Relaxed point defects in ErTa3O9 (P21/m)

Each is one defect in a periodic cell, named by the atoms that it adds and removes. Nearby atoms may have rearranged, and its site needn't be the most stable one. Unless it was free, the lattice is the bulk crystal's, which may come from another functional.

Ta in place of one O atom (Er8O71Ta25, charge +5), loosely relaxed in r2SCAN:
104
Lattice="5.856 -7.5674 6.1608 5.856 7.5674 6.1608 -6.8982 -7.5674 6.3007" pbc="T T T"
O 0.08 0.258 1.999
O -1.771 -1.87 2.564
Ta 1.386 -3.84 3.582
Ta 1.39 -0.037 3.598
O 1.5 1.825 3.673
O 3.376 -4.216 4.078
O -3.045 -4.214 4.189
O -0.554 -3.496 4.246
O -0.557 -0.269 4.236
O 3.347 3.39 4.176
O 2.206 -1.883 4.387
Ta 4.306 -1.805 4.618
O 1.364 -4.085 5.777
O 1.407 0.271 5.752
Er 3.026 -5.672 5.87
O 5.332 -5.627 5.885
O 5.3 1.9 5.871
Er 3.001 1.955 5.942
O -1.051 -5.686 5.993
Er -3.362 -5.62 5.961
O 3.982 -0.44 6.117
Ta -0.476 -7.555 6.226
Ta 5.845 -7.553 6.183
Ta -0.535 -3.785 6.246
Ta 5.84 3.814 6.183
Ta 5.917 -3.848 6.278
O 4.002 -3.206 6.275
Ta 5.952 0.132 6.272
O -0.06 -1.887 6.494
O 3.946 -7.791 6.631
O -2.402 -7.929 6.746
O -2.44 -3.523 6.706
O 3.934 4.046 6.659
Er 2.153 -1.861 6.774
O 3.694 -5.568 8.15
O 2.029 -7.984 8.243
O -0.409 -7.37 8.218
O -0.467 -3.982 8.239
O 5.895 -3.974 8.189
O -0.462 0.219 8.23
O 5.855 0.203 8.172
O 3.682 1.836 8.171
O 5.918 3.569 8.154
O -2.777 -5.667 8.339
O 1.996 -3.41 8.305
O 2.007 -0.3 8.314
O -4.384 -7.956 8.379
O 4.003 -1.851 8.602
Ta -2.412 -7.49 8.742
Ta 3.953 -7.53 8.8
O -2.307 -1.884 8.786
Ta 3.938 3.805 8.825
O -2.409 -9.501 8.945
Ta -2.443 -3.761 8.926
Ta 3.881 -3.77 8.938
Ta 3.873 0.048 8.985
Ta 7.277 -0.061 9.733
Ta 0.884 -11.297 9.784
Ta 0.923 -7.572 9.763
Ta 0.825 -3.773 9.846
Ta 7.284 -3.77 9.762
O 7.114 1.887 9.781
O 0.702 -5.674 9.927
Ta 0.82 0.036 9.856
O 2.834 -7.079 10.322
O 9.166 0.447 10.266
O 1.147 -9.428 10.446
O 2.798 -4.18 10.44
O 5.261 -3.55 10.428
O 1.12 -1.864 10.45
O 7.527 -1.905 10.401
O 5.257 -0.262 10.434
O -1.198 -10.952 10.486
O -1.219 -7.85 10.453
O -1.135 -3.537 10.496
O 2.794 0.458 10.482
O 7.224 -4.086 11.944
O 7.239 0.301 11.923
O 0.837 -11.573 11.99
O 0.848 -7.27 11.97
O 0.821 -4.068 12.024
O 0.83 0.315 12.039
Er 2.513 -5.679 12.073
O 4.839 -5.662 12.131
Ta 5.317 -7.541 12.394
Ta 5.351 -3.759 12.403
O -0.669 -9.411 12.555
Er 1.798 -9.467 12.723
O -0.592 -1.869 12.723
Er 1.729 -1.881 12.733
O 5.854 -1.89 12.666
Er 8.175 -1.883 12.688
O 3.439 -7.871 12.815
O 3.428 -3.471 12.883
O 3.077 -5.737 14.325
O 5.385 -4.009 14.399
O 7.848 -3.33 14.422
O 1.456 -10.902 14.513
O 1.436 -8.042 14.474
O 1.446 -3.348 14.493
Ta 3.383 -3.939 14.914
Ta 3.411 -7.584 15.049
O 6.545 -5.631 16.118
O 4.704 -7.747 16.651

Ta in place of one O atom (Er8O71Ta25, charge +7), loosely relaxed in r2SCAN:
104
Lattice="5.856 -7.5674 6.1608 5.856 7.5674 6.1608 -6.8982 -7.5674 6.3007" pbc="T T T"
Ta -0.002 -0.03 0.027
O 0.092 0.192 2.038
O -1.781 -1.869 2.553
Ta 1.384 -3.812 3.568
Ta 1.24 0.036 3.69
O 1.438 1.855 3.722
O 3.395 -4.132 4.074
O -3.033 -4.204 4.184
O -0.541 -3.462 4.234
O 3.334 3.365 4.157
O 2.266 -1.848 4.43
Ta 4.333 -2.02 4.699
O 1.361 0.292 5.738
O 1.369 -4.067 5.754
O 5.373 -5.657 5.914
Er -3.35 -5.608 5.93
Er 3.061 -5.638 5.872
O 5.253 1.884 5.869
O -1.048 -5.683 5.962
O 3.928 -0.511 6.003
Er 2.958 2.034 6.007
Ta -0.531 -3.769 6.236
Ta 5.892 0.114 6.225
Ta 5.835 3.785 6.171
Ta 5.992 -3.914 6.319
O 4.02 -3.296 6.29
O -0.072 -1.867 6.5
O 3.957 -7.784 6.64
O -2.431 -3.508 6.696
O 3.934 4.047 6.653
O -2.376 -7.967 6.756
Er 2.132 -1.858 6.792
O 5.848 0.173 8.123
O 5.917 3.553 8.145
O 2.03 -7.991 8.233
O -0.357 -7.324 8.171
O 3.722 -5.576 8.165
O -0.459 -3.973 8.223
O 5.909 -3.973 8.219
O 3.685 1.827 8.18
O -2.69 -5.66 8.294
O 2.002 -3.443 8.289
O 1.992 -0.272 8.308
O -0.475 0.25 8.26
Ta -2.314 -7.492 8.607
O 3.978 -1.848 8.557
O -4.233 -7.786 8.73
Ta 3.924 -7.526 8.797
O -2.292 -1.877 8.789
Ta 3.955 3.817 8.825
Ta -2.438 -3.758 8.916
Ta 3.878 -3.77 8.943
O -2.416 -9.506 9.029
Ta 3.867 0.046 8.98
Ta 0.921 -7.58 9.748
Ta 7.292 -0.032 9.689
O 7.154 1.911 9.748
Ta 0.902 -11.312 9.766
Ta 0.818 -3.796 9.824
Ta 7.293 -3.711 9.766
O 0.662 -5.687 9.941
Ta 0.832 0.026 9.875
O 2.783 -7.086 10.319
O 9.177 0.461 10.27
O 1.096 -9.441 10.417
O -1.371 -7.85 10.421
O 5.199 -7.817 10.436
O 2.791 -4.191 10.439
O 5.252 -3.499 10.429
O 1.121 -1.883 10.435
O 7.547 -1.871 10.396
O 5.287 -0.255 10.399
O -1.18 -11.051 10.502
O -1.14 -3.55 10.489
O 2.805 0.411 10.502
O 0.789 -7.311 11.946
O 7.222 -4.034 11.935
O 7.272 0.338 11.912
O 0.881 -11.567 12.007
O 0.821 -4.076 12.019
Er 2.486 -5.692 12.067
O 4.826 -5.64 12.142
O 0.863 0.263 12.117
Ta 5.454 0.043 12.322
Ta 5.349 -3.731 12.386
O -0.757 -9.456 12.473
Ta 5.276 -7.52 12.457
Er 1.811 -9.462 12.704
O -0.584 -1.902 12.733
Er 1.712 -1.946 12.658
O 5.858 -1.862 12.662
Er 8.191 -1.881 12.689
O 3.414 -7.854 12.818
O 3.424 -3.45 12.883
O 3.05 -5.735 14.331
O 5.386 -4.003 14.392
O 7.856 -3.361 14.402
O 1.461 -10.88 14.506
O 1.448 -8.036 14.458
O 1.441 -3.308 14.481
Ta 3.39 -3.948 14.87
Ta 3.41 -7.587 15.073
O 6.569 -5.646 16.177
O 4.723 -7.765 16.678

Ta in place of one O atom (Er8O71Ta25, charge -1), loosely relaxed in r2SCAN:
104
Lattice="5.856 -7.5674 6.1608 5.856 7.5674 6.1608 -6.8982 -7.5674 6.3007" pbc="T T T"
O -1.762 -1.86 2.585
Ta 1.397 -3.768 3.562
Ta 1.476 -0.095 3.558
O 3.335 -4.205 4.108
O 3.29 0.54 4.078
O 3.289 3.244 4.078
O -3.045 -4.211 4.195
O -0.539 -0.281 4.204
O -0.588 -3.592 4.25
O 1.686 -1.934 4.287
Er 3.016 -5.676 5.777
O 1.386 -4.095 5.767
O 1.377 0.323 5.788
Er -3.324 -5.676 5.908
O 5.346 -5.676 5.881
Er 3.052 1.892 5.938
O 5.372 1.892 5.948
O -1.023 -5.675 5.967
Ta -0.496 -7.549 6.233
Ta 5.866 -7.543 6.18
Ta -0.496 -3.801 6.233
Ta 5.866 -3.807 6.179
Ta 5.849 -0.014 6.162
Ta 5.849 3.798 6.162
Ta -0.513 -0.073 6.253
O 0.02 -1.94 6.509
O 3.993 -7.881 6.602
O 3.993 -3.471 6.601
Er 2.318 -1.924 6.571
O 3.952 -0.299 6.594
O 3.951 4.082 6.594
O -2.392 -7.881 6.667
O -2.392 -3.471 6.668
O 3.341 -5.676 7.916
O 5.939 0.178 8.146
O 5.939 3.605 8.146
O -0.471 -7.312 8.229
O 5.981 -7.167 8.162
O -2.716 -5.676 8.173
O 5.98 -4.18 8.162
O -0.472 -4.038 8.23
O 3.694 1.891 8.182
O -4.343 -7.998 8.272
O 1.941 -8.014 8.273
O 1.941 -3.338 8.273
O 1.996 -0.451 8.266
O -0.446 0.11 8.254
O 4.094 -1.923 8.746
O -2.281 -9.444 8.817
Ta 3.916 -7.424 8.774
Ta 3.916 -3.927 8.775
O -2.281 -1.907 8.818
Ta 3.934 -0.044 8.823
Ta 3.934 3.828 8.822
Ta -2.434 -7.54 8.856
Ta -2.434 -3.811 8.856
Ta 7.331 -3.689 9.719
Ta 7.253 -0.016 9.723
Ta 0.874 -11.336 9.808
Ta 0.875 -7.573 9.802
Ta 0.874 -3.779 9.802
Ta 0.874 -0.015 9.808
O 7.135 1.892 9.799
O 0.677 -5.675 9.939
Ta 5.506 -5.677 10.306
O 9.191 0.42 10.269
O 2.785 -7.093 10.371
O 2.784 -4.257 10.371
O 5.315 -3.505 10.366
O 7.541 -1.85 10.447
O 5.267 -0.192 10.411
O 2.811 0.427 10.356
O -1.129 -11.158 10.5
O 1.119 -9.449 10.476
O -1.155 -7.761 10.483
O -1.156 -3.59 10.484
O 1.118 -1.903 10.476
O 7.233 -4.106 11.949
O 7.243 0.311 11.927
O 0.867 -11.65 11.989
O 0.843 -7.28 12.033
O 0.842 -4.071 12.034
O 0.867 0.299 11.989
Er 2.463 -5.675 12.134
O 4.9 -5.675 12.318
Ta 5.343 -3.71 12.415
O -0.538 -9.478 12.748
Er 1.776 -9.463 12.719
O -0.539 -1.872 12.748
Er 1.775 -1.888 12.719
Er 8.173 -1.861 12.732
O 5.875 -1.843 12.669
O 3.437 -7.861 12.827
O 3.437 -3.49 12.827
O 1.512 -10.92 14.433
O 3.17 -5.676 14.396
O 5.41 -3.894 14.415
O 7.853 -3.334 14.427
O 1.489 -8.038 14.489
O 1.489 -3.313 14.489
Ta 3.418 -7.573 15.052
Ta 3.417 -3.778 15.052
O 6.574 -5.676 16.011
O 4.727 -7.761 16.661

Ta in place of one O atom (Er8O71Ta25, charge +4, atomic moments summing to 0.7 μB), loosely relaxed in r2SCAN:
104
Lattice="5.856 -7.5674 6.1608 5.856 7.5674 6.1608 -6.8982 -7.5674 6.3007" pbc="T T T"
O 0.084 0.252 1.998
O -1.767 -1.871 2.57
Ta 1.401 -3.842 3.591
Ta 1.424 -0.031 3.615
O 1.391 1.854 3.651
O 3.363 -4.256 4.083
O -3.041 -4.222 4.179
O -0.552 -3.495 4.241
O -0.558 -0.261 4.247
O 3.344 3.353 4.159
O 2.235 -1.884 4.393
Ta 4.354 -1.803 4.592
O 1.367 -4.083 5.769
O 1.412 0.283 5.767
Er 3.021 -5.679 5.875
O 5.333 -5.635 5.889
Er 3.008 1.938 5.909
O 5.317 1.901 5.885
O -1.035 -5.673 5.985
Er -3.353 -5.625 5.975
O 3.992 -0.44 6.136
Ta 5.848 -7.556 6.194
Ta -0.536 -3.776 6.24
Ta 5.844 3.817 6.181
Ta -0.509 -7.553 6.258
Ta 5.91 -3.851 6.275
O 4 -3.232 6.297
Ta 5.954 0.131 6.287
O -0.042 -1.882 6.488
O 3.947 -7.801 6.633
O 3.938 4.054 6.649
O -2.414 -7.893 6.739
O -2.433 -3.492 6.676
Er 2.174 -1.86 6.762
O 5.926 3.573 8.15
O 2.031 -7.98 8.247
O -0.423 -7.367 8.24
O -2.778 -5.637 8.246
O 3.695 -5.575 8.151
O -0.465 -3.971 8.233
O 5.884 -3.953 8.183
O -0.468 0.208 8.234
O 5.847 0.188 8.187
O 3.687 1.836 8.166
O 1.992 -3.408 8.299
O 2.001 -0.308 8.316
O -4.379 -7.973 8.388
O 3.997 -1.85 8.608
Ta -2.458 -7.491 8.823
Ta 3.962 -7.532 8.805
Ta 3.945 3.802 8.816
O -2.351 -9.501 8.903
Ta -2.451 -3.786 8.911
Ta 3.879 -3.769 8.927
Ta 3.87 0.049 8.986
Ta 0.895 -11.301 9.779
Ta 0.924 -7.568 9.766
Ta 0.825 -3.77 9.842
Ta 7.276 -3.78 9.758
Ta 7.264 -0.062 9.755
O 7.092 1.882 9.772
O 0.698 -5.67 9.927
Ta 0.814 0.035 9.855
O 2.836 -7.074 10.325
O 9.161 0.446 10.274
O 1.14 -9.429 10.442
O 2.795 -4.186 10.43
O 5.251 -3.538 10.426
O 7.538 -1.905 10.413
O 5.242 -0.261 10.449
O -1.196 -10.973 10.479
O -1.205 -7.828 10.482
O -1.139 -3.544 10.491
O 1.124 -1.866 10.455
O 2.784 0.465 10.476
O 7.226 -4.085 11.939
O 7.227 0.3 11.925
O 0.836 -11.576 11.983
O 0.855 -7.271 11.975
O 0.826 -4.066 12.025
O 0.829 0.316 12.04
Er 2.52 -5.675 12.081
O 4.843 -5.662 12.133
Ta 5.319 -7.543 12.389
Ta 5.351 -3.757 12.402
O -0.665 -9.416 12.546
Er 1.792 -9.463 12.735
O -0.576 -1.871 12.725
Er 1.744 -1.876 12.738
O 5.85 -1.888 12.672
Er 8.165 -1.875 12.682
O 3.438 -7.87 12.818
O 3.429 -3.482 12.868
O 3.081 -5.739 14.326
O 5.399 -4.009 14.394
O 7.857 -3.326 14.417
O 1.446 -10.909 14.504
O 1.422 -8.034 14.482
O 1.46 -3.336 14.502
O 3.521 -9.459 14.944
Ta 3.388 -3.925 14.926
Ta 3.401 -7.588 15.053
O 6.536 -5.633 16.108
O 4.701 -7.756 16.654

Ta in place of one O atom (Er8O71Ta25, charge +6, atomic moments summing to 0.7 μB), loosely relaxed in r2SCAN:
104
Lattice="5.856 -7.5674 6.1608 5.856 7.5674 6.1608 -6.8982 -7.5674 6.3007" pbc="T T T"
O 0.07 0.241 2.014
O -1.783 -1.868 2.558
Ta 1.388 -3.831 3.58
Ta 1.3 -0.01 3.625
O 1.527 1.822 3.682
O 3.388 -4.178 4.078
O -3.038 -4.213 4.19
O -0.548 -3.478 4.243
O 3.344 3.397 4.18
O 2.24 -1.849 4.396
Ta 4.34 -1.911 4.656
O 1.383 0.278 5.727
O 1.368 -4.07 5.763
Er 3.039 -5.653 5.869
O 5.344 -5.638 5.894
O 5.281 1.898 5.87
O -1.049 -5.684 5.985
Er -3.355 -5.62 5.954
Er 2.981 2.003 5.984
O 3.964 -0.457 6.05
Ta 5.842 -7.57 6.177
Ta -0.534 -3.777 6.247
Ta 5.843 3.805 6.18
Ta 5.954 -3.88 6.297
O 4.014 -3.238 6.276
Ta 5.929 0.131 6.251
O -0.063 -1.878 6.495
O 3.944 -7.786 6.631
O -2.436 -3.523 6.706
O 3.934 4.045 6.662
O -2.394 -7.938 6.762
Er 2.15 -1.856 6.77
O 3.696 -5.566 8.15
O 2.02 -7.987 8.236
O -0.396 -7.352 8.2
O -0.464 -3.977 8.236
O 5.903 -3.986 8.204
O -0.468 0.232 8.24
O 5.852 0.191 8.151
O 3.685 1.832 8.177
O 5.919 3.567 8.155
O 1.996 -3.413 8.3
O 2.001 -0.287 8.308
O -2.75 -5.673 8.35
O -4.347 -7.924 8.492
O 3.997 -1.847 8.577
Ta -2.369 -7.502 8.692
Ta 3.927 -7.524 8.795
O -2.3 -1.882 8.786
Ta 3.947 3.811 8.829
Ta -2.441 -3.761 8.929
Ta 3.877 -3.768 8.937
O -2.397 -9.513 8.98
Ta 3.872 0.048 8.984
Ta 7.282 -0.049 9.712
Ta 0.895 -11.308 9.776
Ta 0.918 -7.575 9.759
Ta 0.825 -3.779 9.841
Ta 7.289 -3.744 9.766
O 7.13 1.897 9.766
O 0.684 -5.677 9.936
Ta 0.828 0.03 9.866
O 2.809 -7.08 10.321
O 9.169 0.453 10.265
O 1.132 -9.436 10.433
O -1.251 -7.856 10.44
O 5.25 -7.827 10.406
O 2.796 -4.184 10.437
O 5.258 -3.53 10.425
O 7.531 -1.892 10.396
O 5.269 -0.259 10.422
O -1.177 -11.003 10.49
O -1.135 -3.536 10.497
O 1.121 -1.869 10.452
O 2.798 0.435 10.492
O 7.218 -4.068 11.936
O 7.251 0.319 11.918
O 0.859 -11.575 12.003
O 0.829 -7.288 11.963
O 0.821 -4.069 12.028
Er 2.498 -5.683 12.066
O 4.83 -5.653 12.132
O 0.838 0.297 12.074
Ta 5.298 -7.531 12.424
Ta 5.342 -3.746 12.395
Ta 5.414 0.026 12.361
O -0.71 -9.43 12.514
Er 1.802 -9.467 12.712
O -0.591 -1.878 12.737
Er 1.717 -1.89 12.73
O 5.855 -1.879 12.664
Er 8.181 -1.884 12.691
O 3.429 -7.869 12.812
O 3.423 -3.459 12.884
O 3.063 -5.741 14.322
O 5.387 -4.013 14.392
O 7.851 -3.348 14.411
O 1.458 -10.893 14.513
O 1.44 -8.043 14.467
O 1.447 -3.335 14.491
Ta 3.386 -3.951 14.895
Ta 3.408 -7.587 15.059
O 6.555 -5.641 16.142
O 4.711 -7.757 16.66

Ta in place of one Er atom (Er7O72Ta25, charge +2), loosely relaxed in r2SCAN:
104
Lattice="5.856 -7.5674 6.1608 5.856 7.5674 6.1608 -6.8982 -7.5674 6.3007" pbc="T T T"
O 0.096 0.119 1.993
O -1.746 -1.915 2.527
Ta 1.396 -3.77 3.573
Ta 1.404 0.012 3.581
O -3.036 -4.279 4.144
O 3.321 -4.229 4.129
O -0.605 -3.574 4.22
O 3.326 0.594 4.186
O 3.326 3.193 4.186
O 1.688 -1.867 4.255
O 1.376 -4.073 5.773
O 1.454 0.511 5.807
Ta 3.099 1.892 5.829
O 5.144 1.894 5.81
Er -3.323 -5.674 5.946
Er 3.045 -5.674 5.886
O 5.383 -5.674 5.939
O -0.998 -5.675 5.991
Ta 5.86 -7.56 6.165
Ta -0.519 -3.773 6.199
Ta 5.86 -3.787 6.164
Ta -0.503 0.016 6.265
O 0.025 -1.861 6.451
Er 2.318 -1.928 6.516
O 3.964 -7.833 6.622
O 3.964 -3.514 6.621
O 3.893 -0.197 6.556
O 3.895 3.988 6.557
O -2.411 -7.857 6.681
O -2.41 -3.491 6.682
O 3.42 1.895 7.874
O 5.878 0.293 8.12
O 5.879 3.495 8.119
O -0.427 -7.411 8.204
O -2.655 -5.674 8.238
O 3.742 -5.673 8.202
O -0.427 -3.937 8.204
O 5.953 -3.897 8.153
O -0.441 0.206 8.242
O 2.035 -8.001 8.269
O 2.035 -3.345 8.27
O 1.976 -0.502 8.269
O -4.33 -7.978 8.386
O 4.109 -1.865 8.685
O -2.294 -9.451 8.808
Ta 3.95 -7.552 8.84
Ta 3.951 -3.795 8.839
O -2.294 -1.897 8.809
Ta 3.895 -0.002 8.767
Ta 3.895 3.789 8.768
Ta -2.405 -7.54 8.9
Ta -2.403 -3.809 8.901
O 7.03 -5.673 9.698
Ta 7.262 -3.79 9.741
Ta 7.25 -0.009 9.735
Ta 0.877 -11.333 9.811
Ta 0.894 -7.576 9.789
Ta 0.894 -3.77 9.789
Ta 0.877 -0.012 9.81
O 7.101 1.894 9.805
O 0.726 -5.673 9.854
O 9.177 0.448 10.291
O 2.821 0.5 10.304
O 5.284 -7.768 10.436
O 2.818 -7.124 10.369
O 2.818 -4.223 10.368
O 5.285 -3.58 10.436
O 7.545 -1.915 10.417
O 5.251 -0.208 10.38
O -1.127 -11.144 10.489
O 1.144 -9.444 10.491
O -1.128 -7.747 10.469
O -1.127 -3.6 10.469
O 1.144 -1.902 10.49
O 7.231 0.294 11.933
O 0.869 -11.612 12.027
O 0.822 -7.207 12.026
O 7.31 -4.296 11.971
O 0.823 -4.137 12.025
O 0.869 0.265 12.027
Er 2.549 -5.673 12.118
O 4.84 -5.675 12.148
Ta 5.354 -3.804 12.425
Ta 5.337 -0.016 12.36
Ta -1.024 -7.569 12.459
Ta -1.025 -3.779 12.459
O 5.881 -1.92 12.611
O -0.583 -9.423 12.698
O -0.582 -1.924 12.698
Er 8.174 -1.852 12.677
Er 1.788 -9.476 12.77
O 3.471 -7.852 12.845
O 3.471 -3.499 12.845
Er 1.788 -1.874 12.77
O 3.155 -5.675 14.405
O 5.416 -3.986 14.403
O 7.833 -3.276 14.43
O 1.526 -10.936 14.546
O 1.461 -8.023 14.497
O 1.461 -3.325 14.496
Ta 3.408 -7.557 15.067
Ta 3.409 -3.79 15.065
O 6.556 -5.673 16.088
O 4.729 -7.772 16.65

One O vacancy (Er16O143Ta48, charge +2), loosely relaxed in r2SCAN:
207
Lattice="1.0423 7.5674 -12.4614 -1.0423 7.5674 12.4614 12.7542 7.5674 -0.1399" pbc="T T T"
O 7.507 11.166 -10.549
O 9.949 11.807 -10.499
O 1.094 7.758 -10.442
O 5.276 9.446 -10.441
O 12.031 13.242 -10.028
Ta 11.796 15.139 -9.952
Ta 5.518 11.354 -9.845
Ta 8.827 11.375 -8.966
Ta 2.229 7.529 -8.843
O 2.577 9.385 -8.739
O 10.694 15.604 -8.42
O 4.414 10.948 -8.286
O 6.84 11.582 -8.283
O 9.078 13.251 -8.294
O 13.079 14.937 -8.327
O 2.412 7.841 -6.774
O 8.775 15.44 -6.753
O 2.409 11.075 -6.669
O 8.788 11.055 -6.741
O 12.783 17.025 -6.592
O 6.358 9.5 -6.547
Er 4.054 9.588 -6.475
Ta 13.264 11.354 -6.364
Ta 6.859 7.599 -6.313
Ta 6.904 11.373 -6.297
Ta 13.252 15.138 -6.309
O 7.387 13.257 -6.055
O 1.009 5.684 -5.97
O 4.936 7.332 -5.987
Er 9.702 13.242 -6.028
Er 3.322 5.663 -5.94
O 11.373 11.651 -5.918
O 11.375 14.841 -5.931
O 4.99 11.66 -5.819
O 6.938 7.784 -4.355
O 11.088 9.466 -4.375
O 11.088 17.031 -4.38
O 4.691 9.477 -4.302
O 6.977 11.163 -4.313
O 9.426 11.818 -4.259
O 9.433 14.689 -4.28
O 6.976 15.346 -4.331
O 0.599 3.579 -4.235
O 3.036 4.242 -4.186
O 3.031 7.147 -4.21
O 0.597 7.788 -4.226
O 0.594 11.156 -4.24
O 3.037 11.822 -4.183
O 5.123 5.698 -3.792
O 11.525 13.252 -3.792
Ta 11.349 11.347 -3.704
O 5.132 13.263 -3.717
Ta 4.963 15.165 -3.66
Ta 11.347 15.153 -3.698
Ta 11.34 18.913 -3.706
Ta 4.949 7.592 -3.649
Ta 4.977 11.368 -3.627
Ta 8.314 15.131 -2.763
Ta 1.914 3.794 -2.653
Ta 8.284 7.564 -2.742
O 8.127 9.461 -2.664
Ta 1.917 11.366 -2.654
Ta 8.297 11.37 -2.731
O 8.125 17.028 -2.66
Ta 1.922 7.558 -2.641
O 1.754 9.463 -2.562
O 10.219 8.013 -2.187
O 10.222 10.899 -2.175
O 10.227 15.601 -2.182
O 10.218 18.469 -2.18
O 6.283 7.372 -2.08
O 3.849 8.019 -2.11
O 3.845 10.903 -2.108
O 12.669 11.54 -2.109
O 6.295 11.562 -2.057
O 8.559 13.257 -2.075
O 6.303 14.939 -2.092
O 12.672 14.937 -2.119
O 3.85 15.587 -2.101
O 12.668 19.129 -2.118
O 2.178 5.675 -1.996
O 2.19 13.25 -1.972
O 1.901 7.852 -0.454
O 8.262 7.859 -0.538
O 8.272 11.06 -0.527
O 8.296 15.438 -0.533
O 8.264 18.621 -0.529
O 1.904 3.497 -0.442
O 12.262 9.446 -0.372
Er 3.563 9.462 -0.361
Er 9.934 9.456 -0.431
O 1.901 11.074 -0.441
O 1.911 15.408 -0.353
Er 9.956 17.041 -0.419
O 12.27 17.025 -0.375
O 5.878 9.46 -0.329
O 5.875 17.02 -0.318
Ta 6.435 15.14 -0.161
Ta 6.371 3.788 -0.073
Ta 6.366 7.569 -0.085
Ta 6.373 11.347 -0.072
Ta 12.751 18.917 -0.134
Ta 0.011 3.773 0.019
Ta 0.007 7.559 0.004
O 6.873 13.247 0.144
O 6.859 5.675 0.156
Er 9.178 5.668 0.194
Er 9.203 13.225 0.207
O 0.5 5.664 0.265
Er 2.818 5.663 0.292
O 10.849 7.267 0.31
O 10.873 11.636 0.328
O 0.508 13.243 0.281
Er 2.804 13.212 0.277
O 10.869 14.832 0.308
O 10.857 19.211 0.308
O 4.474 4.047 0.396
O 4.473 7.272 0.37
O 4.473 11.636 0.37
O 4.505 14.838 0.388
O 10.551 9.454 1.847
O 6.563 15.324 1.843
O 6.44 7.776 1.904
O 4.175 9.458 1.908
O 6.458 11.14 1.902
O 10.582 17.023 1.856
O 0.112 3.503 2.007
O 2.52 7.098 2.041
O 8.868 7.099 1.956
O 0.088 7.768 1.987
O 0.082 11.155 1.992
O 8.907 11.814 1.969
O 8.946 14.668 1.964
O 2.539 4.221 2.061
O 2.525 11.857 2.058
O 4.684 13.214 2.444
O 2.683 14.837 2.416
Ta 4.627 15.108 2.41
O 4.628 5.681 2.491
Ta 10.837 11.331 2.523
O 11.034 13.228 2.451
Ta 10.853 15.139 2.513
Ta 10.828 18.906 2.523
Ta 4.442 7.576 2.577
Ta 4.444 11.314 2.583
Ta 7.741 7.562 3.497
Ta 7.768 11.361 3.488
Ta 7.815 15.145 3.476
Ta 1.424 3.786 3.588
Ta 1.398 7.556 3.574
O 7.585 9.466 3.584
Ta 1.388 11.357 3.579
O 7.594 17.036 3.57
O 1.225 9.459 3.655
O 9.7 15.595 4.044
O 3.318 8.023 4.115
O 3.315 10.892 4.116
O 9.697 10.906 4.051
O 12.173 11.477 4.1
O 7.966 13.265 4.139
O 12.147 14.944 4.108
O 5.594 15.074 4.121
O 9.698 18.459 4.054
O 12.142 19.124 4.112
O 1.643 5.655 4.221
O 5.755 7.368 4.167
O 5.754 11.542 4.157
O 1.633 13.253 4.253
O 7.735 11.083 5.7
O 7.705 15.434 5.658
O 1.366 7.852 5.777
Er 9.399 9.471 5.8
O 1.365 11.064 5.778
Er 9.412 17.031 5.813
Er 3.029 9.462 5.872
O 5.345 9.468 5.909
O 11.73 17.032 5.854
Ta 5.832 11.36 6.144
Ta 12.205 11.363 6.103
Ta 12.221 15.143 6.096
Ta 5.843 7.581 6.152
O 6.297 13.271 6.353
Er 8.635 13.253 6.432
O -0.043 5.679 6.463
Er 2.276 5.688 6.517
O 10.322 11.657 6.533
O 10.319 14.848 6.536
O 3.944 7.287 6.617
O 3.94 11.641 6.602
O 5.928 11.178 8.132
O -0.447 7.765 8.224
O 3.666 9.475 8.153
O 8.375 11.814 8.193
O 8.359 14.697 8.178
O 1.992 7.126 8.269
O 10.465 13.25 8.668
Ta 10.297 15.148 8.741
Ta 3.924 11.352 8.814
Ta 7.245 11.366 9.721
Ta 0.887 7.555 9.806
O 0.709 9.45 9.934
O 11.637 14.927 10.349
O 2.803 10.9 10.35
O 5.239 11.562 10.396
O 7.503 13.247 10.382
Er 2.515 9.479 12.101
Ta 11.698 15.124 12.299
